Relaxed structures: ZnS0.625Te0.375/AlAs0.25P0.75 on Ge(110)

Each layer is strained to the substrate's lattice, and an alloy is one quasirandom cell.

A superlattice of the two layers (Al32As8P24S20Te12Zn32), relaxed in r2SCAN:
128
Lattice="7.9903 0 0 0 11.3 0 0 0 31.3321" pbc="T T T"
Zn 4.01 5.475 0.725
Zn 0.143 0.143 0.925
S 1.985 4.149 0.948
S 6.02 4.143 0.914
Zn 0.016 5.602 0.919
S 1.968 9.873 0.945
Zn 3.835 0.121 0.962
Te 6.006 9.901 1.004
Zn 5.998 2.652 2.76
Zn 1.858 8.434 2.802
S 0.051 1.454 2.9
S 3.939 1.455 2.942
Zn 1.983 2.813 2.938
Te 3.958 6.903 2.879
S 0.084 6.882 2.96
Zn 6.183 8.234 2.983
Te 6.036 4.086 4.934
Zn 3.796 5.377 4.932
Te 1.958 9.917 4.942
Zn 3.981 0.233 4.978
Zn 0.011 0.302 4.954
S 1.913 4.058 4.963
Zn 0.155 5.645 4.987
Te 6.035 9.926 4.954
S 0.049 1.443 7.015
S 3.949 1.447 7.023
Zn 1.978 2.79 6.978
S 0.077 6.903 7.015
Te 3.963 6.921 6.981
Zn 6.181 8.279 6.953
Zn 6.013 2.647 7.099
Zn 1.86 8.454 7.102
Zn 0.143 0.099 8.95
S 1.96 4.098 8.942
S 6.06 4.089 8.937
Zn 4.016 5.249 8.948
S 1.953 9.924 8.923
Zn 3.84 0.048 8.953
Zn 0.026 5.495 8.953
Te 6.026 9.891 8.976
Zn 1.859 8.452 10.742
Zn 6.013 2.649 10.772
S 0.054 1.458 10.876
S 3.947 1.455 10.882
Zn 1.981 2.811 10.918
S 0.082 6.893 10.901
Te 3.953 6.905 10.927
Zn 6.178 8.251 10.983
Zn 3.998 0.206 12.908
Zn 7.985 0.294 12.918
S 1.911 4.051 12.945
Te 6.035 4.067 12.944
Zn 0.135 5.64 12.939
Te 1.951 9.924 12.881
Zn 3.804 5.366 12.989
Te 6.041 9.917 12.972
S 3.994 1.412 14.989
S 7.987 1.417 15.018
Zn 1.985 2.81 14.999
S 0.003 6.971 14.969
Te 4.001 7.028 14.964
Zn 1.839 8.484 15.061
Zn 5.997 2.766 15.205
Zn 6.165 8.522 15.162
Al 4.026 0.047 16.902
Al 7.956 0.038 16.91
As 1.983 4.274 16.919
Al 7.952 5.673 16.933
As 1.985 9.974 16.923
P 6.009 4.285 16.982
P 6.003 9.984 16.966
Al 4.036 5.582 17.112
P 4.016 1.494 18.827
P 7.966 7.13 18.824
Al 1.992 8.462 18.843
As 7.968 1.498 18.867
Al 2.029 2.862 18.899
Al 5.961 2.918 18.9
P 4.014 7.134 18.902
Al 5.994 8.547 18.87
Al 7.938 0.022 20.817
Al 4.04 0.069 20.761
P 2.003 4.32 20.786
P 5.981 4.327 20.813
Al 3.998 5.699 20.812
Al 7.98 5.687 20.759
As 2.004 9.942 20.792
P 5.979 9.944 20.799
P 4.01 1.495 22.683
P 7.967 1.493 22.689
Al 1.994 2.839 22.663
Al 5.988 2.887 22.712
P 4.011 7.124 22.709
P 7.966 7.117 22.683
Al 1.999 8.44 22.715
Al 5.982 8.514 22.697
Al 7.942 0.044 24.581
Al 4.035 0.078 24.616
As 1.999 4.312 24.628
P 5.983 4.314 24.63
Al 4.038 5.718 24.615
Al 7.939 5.715 24.62
As 1.999 9.951 24.636
P 5.982 9.952 24.603
P 4.016 7.129 26.526
P 7.962 7.122 26.55
Al 5.99 8.537 26.527
P 4.018 1.483 26.558
As 7.963 1.484 26.56
Al 2.036 2.853 26.598
Al 5.95 2.921 26.564
Al 1.994 8.445 26.565
Al 3.986 5.695 28.427
Al 7.945 0.029 28.529
Al 4.035 0.074 28.496
P 2.004 4.322 28.476
P 5.981 4.326 28.491
Al 0.004 5.678 28.463
As 2.004 9.943 28.516
P 5.981 9.938 28.456
Al 5.988 8.351 30.23
Al 1.991 2.848 30.343
P 3.976 7.067 30.338
P 0.014 1.517 30.377
P 3.98 1.513 30.399
Al 5.999 2.825 30.351
P 0.013 7.063 30.402
Al 1.996 8.43 30.424
